Relaxed structures: I4/mmm In(110) on Cmcm ZrGe2(010)

5 cells of In(110) on 4 of ZrGe2(010), with [1-13] along [001]; the film is strained by +3.0% and +0.9% in the plane and −3.2% along its normal. The learned potential PET-MAD placed the film on the substrate, for up to three pairs of terminations. DFT then relaxed up to 6 Å on each side of the interface, with the rest of the substrate held and the rest of the film rigid, and the same atoms of each slab alone.

The interface (Ge32In25Zr16), relaxed in r2SCAN+rVV10:
73
Lattice="7.5247 0 0 0 7.62 0 0 0 38.4" pbc="T T F"
Ge 2.821 1.904 6.915
Ge 6.583 1.904 6.915
Ge 2.821 5.714 6.915
Ge 6.583 5.714 6.915
Zr 0.938 -0.001 7.593
Zr 4.7 -0.001 7.593
Zr 0.938 3.809 7.593
Zr 4.7 3.809 7.593
Ge 0.943 1.905 9.741
Ge 4.705 1.905 9.741
Ge 0.943 5.715 9.741
Ge 4.705 5.715 9.741
Ge 2.824 0 9.756
Ge 6.586 0 9.756
Ge 2.824 3.81 9.756
Ge 6.586 3.81 9.756
Zr 2.822 1.905 11.949
Zr 6.584 1.905 11.949
Zr 2.822 5.715 11.949
Zr 6.584 5.715 11.949
Ge 0.941 0 12.674
Ge 4.703 0 12.674
Ge 0.941 3.81 12.674
Ge 4.703 3.81 12.674
Ge 2.822 0 14.422
Ge 6.584 0 14.422
Ge 2.822 3.81 14.422
Ge 6.584 3.81 14.422
Zr 0.941 1.905 15.147
Zr 4.703 1.905 15.147
Zr 0.941 5.715 15.147
Zr 4.703 5.715 15.147
Ge 4.692 0.004 17.335
Ge 6.585 1.913 17.341
Ge 0.944 3.81 17.346
Ge 4.697 3.812 17.346
Ge 6.581 5.708 17.341
Ge 0.949 7.617 17.335
Ge 2.822 1.91 17.352
Ge 2.819 5.711 17.352
Zr 2.819 0 19.527
Zr 6.581 0 19.499
Zr 2.82 3.811 19.5
Zr 6.582 3.813 19.525
Ge 0.897 1.867 20.346
Ge 4.744 1.871 20.346
Ge 0.896 5.751 20.353
Ge 4.737 5.757 20.353
In 2.783 1.562 22.328
In 0.59 3.843 22.335
In 5.037 3.774 22.332
In 2.847 6.082 22.343
In 6.57 0.011 22.44
In 4.34 0.675 24.743
In 7.198 2.226 24.738
In 5.856 5.42 24.732
In 1.2 6.946 24.733
In 2.773 3.817 24.778
In 6.529 0.008 27.056
In 2.014 1.532 27.056
In 5.024 3.056 27.056
In 0.509 4.58 27.056
In 3.519 6.104 27.056
In 4.272 0.763 29.317
In 7.282 2.287 29.317
In 2.767 3.811 29.317
In 5.777 5.335 29.317
In 1.262 6.859 29.317
In 6.53 0.007 31.601
In 2.015 1.531 31.601
In 5.025 3.055 31.601
In 0.51 4.579 31.601
In 3.52 6.103 31.601

The strained slab of I4/mmm In(110) alone (In25), relaxed in r2SCAN+rVV10:
25
Lattice="7.5247 0 0 0 7.62 0 0 0 22.4" pbc="T T F"
In 6.52 0.011 6.479
In 2.005 1.535 6.479
In 5.015 3.059 6.48
In 0.5 4.583 6.479
In 3.51 6.107 6.479
In 4.262 0.773 8.864
In 7.272 2.297 8.864
In 2.757 3.821 8.864
In 5.767 5.345 8.864
In 1.252 6.869 8.864
In 6.52 0.011 11.2
In 2.005 1.535 11.2
In 5.015 3.059 11.2
In 0.5 4.583 11.2
In 3.51 6.107 11.2
In 4.263 0.766 13.461
In 7.273 2.29 13.461
In 2.758 3.814 13.461
In 5.768 5.338 13.461
In 1.253 6.862 13.461
In 6.521 0.009 15.744
In 2.006 1.534 15.744
In 5.016 3.058 15.744
In 0.501 4.582 15.744
In 3.511 6.106 15.744

The interface (Ge32In25Zr16), relaxed in r2SCAN+rVV10:
73
Lattice="7.5247 0 0 0 7.62 0 0 0 38.4" pbc="T T F"
Ge 2.824 0.004 7.024
Ge 6.586 0.004 7.024
Ge 0.939 1.903 6.999
Ge 4.702 1.903 6.999
Ge 2.824 3.814 7.024
Ge 6.586 3.814 7.024
Ge 0.939 5.713 6.999
Ge 4.702 5.713 6.999
Zr 2.82 1.9 9.311
Zr 6.582 1.9 9.311
Zr 2.82 5.71 9.311
Zr 6.582 5.71 9.311
Ge 0.939 3.805 9.8
Ge 4.701 3.805 9.8
Ge 0.939 7.615 9.8
Ge 4.701 7.615 9.8
Ge 2.822 0 11.652
Ge 6.584 0 11.652
Ge 2.822 3.81 11.652
Ge 6.584 3.81 11.652
Zr 0.941 1.905 12.378
Zr 4.703 1.905 12.378
Zr 0.941 5.715 12.378
Zr 4.703 5.715 12.378
Ge 0.941 0 14.556
Ge 4.703 0 14.556
Ge 2.822 1.905 14.566
Ge 6.584 1.905 14.566
Ge 0.941 3.81 14.556
Ge 4.703 3.81 14.556
Ge 2.822 5.715 14.566
Ge 6.584 5.715 14.566
Zr 2.826 0.054 16.746
Zr 2.817 3.755 16.749
Zr 6.583 3.856 16.733
Zr 6.584 7.573 16.733
Ge 1.008 5.718 17.5
Ge 4.632 5.713 17.5
Ge 0.858 1.902 17.619
Ge 4.79 1.903 17.622
Ge 6.581 5.713 19.195
Ge 2.827 1.903 19.33
Ge 2.829 5.711 19.61
Ge 6.59 1.901 19.804
Zr 0.93 3.83 19.781
Zr 4.738 3.826 19.792
Zr 0.919 7.597 19.79
Zr 4.721 7.596 19.802
In 6.684 5.725 21.98
In 4.927 1.659 22.334
In 0.745 2.183 22.324
In 3.095 4.14 22.32
In 2.564 7.294 22.333
In 7.28 0.365 24.534
In 6.061 3.539 24.469
In 4.489 6.388 24.551
In 2.881 1.924 24.75
In 1.406 5.124 24.669
In 5.144 1.18 27.005
In 0.629 2.704 27.005
In 3.639 4.228 27.005
In 6.649 5.752 27.005
In 2.134 7.276 27.005
In 7.402 0.411 29.266
In 2.887 1.935 29.266
In 5.897 3.459 29.266
In 1.382 4.983 29.266
In 4.392 6.507 29.266
In 5.145 1.178 31.549
In 0.63 2.702 31.549
In 3.64 4.226 31.549
In 6.65 5.75 31.549
In 2.135 7.274 31.549

The interface (Ge32In25Zr16), relaxed in r2SCAN+rVV10:
73
Lattice="7.5247 0 0 0 7.62 0 0 0 38.4" pbc="T T F"
Ge 0.941 1.902 7.131
Ge 4.703 1.902 7.131
Ge 0.941 5.712 7.131
Ge 4.703 5.712 7.131
Zr 2.82 3.808 7.227
Zr 6.582 3.808 7.227
Zr 2.82 7.618 7.227
Zr 6.582 7.618 7.227
Ge 2.82 1.903 9.253
Ge 6.582 1.903 9.253
Ge 2.82 5.713 9.253
Ge 6.582 5.713 9.253
Zr 0.94 3.807 10.056
Zr 4.702 3.807 10.056
Zr 0.94 7.617 10.056
Zr 4.702 7.617 10.056
Ge 2.822 0 12.218
Ge 6.584 0 12.218
Ge 0.941 1.905 12.208
Ge 4.703 1.905 12.208
Ge 2.822 3.81 12.218
Ge 6.584 3.81 12.218
Ge 0.941 5.715 12.208
Ge 4.703 5.715 12.208
Zr 2.822 1.905 14.396
Zr 6.584 1.905 14.396
Zr 2.822 5.715 14.396
Zr 6.584 5.715 14.396
Ge 0.941 0 15.122
Ge 4.703 0 15.122
Ge 0.941 3.81 15.122
Ge 4.703 3.81 15.122
Ge 2.825 0.002 16.885
Ge 6.586 0.005 16.869
Ge 2.825 3.802 16.88
Ge 6.589 3.799 16.871
Zr 0.955 5.719 17.538
Zr 4.712 5.695 17.528
Zr 0.948 1.91 17.582
Zr 4.694 1.902 17.575
Ge 0.897 3.826 19.704
Ge 4.705 3.828 19.732
Ge 6.59 1.919 19.834
Ge 6.581 5.714 19.818
Ge 2.848 5.751 19.755
Ge 0.959 7.608 19.797
Ge 4.716 7.596 19.793
Ge 2.823 1.928 19.881
In 2.544 3.978 22.081
In 4.014 0.813 22.366
In 5.647 5.181 22.358
In 7.045 2.294 22.485
In 1.155 7.014 22.466
In 0.383 4.651 24.541
In 3.42 6.103 24.499
In 6.329 7.582 24.503
In 1.811 1.66 24.596
In 4.79 3.019 24.561
In 4.103 0.814 26.844
In 7.113 2.338 26.844
In 2.598 3.862 26.844
In 5.608 5.386 26.844
In 1.093 6.91 26.844
In 6.361 0.045 29.105
In 1.846 1.569 29.105
In 4.856 3.093 29.105
In 0.341 4.617 29.105
In 3.351 6.141 29.105
In 4.104 0.813 31.389
In 7.114 2.337 31.389
In 2.599 3.861 31.389
In 5.609 5.385 31.389
In 1.094 6.909 31.389
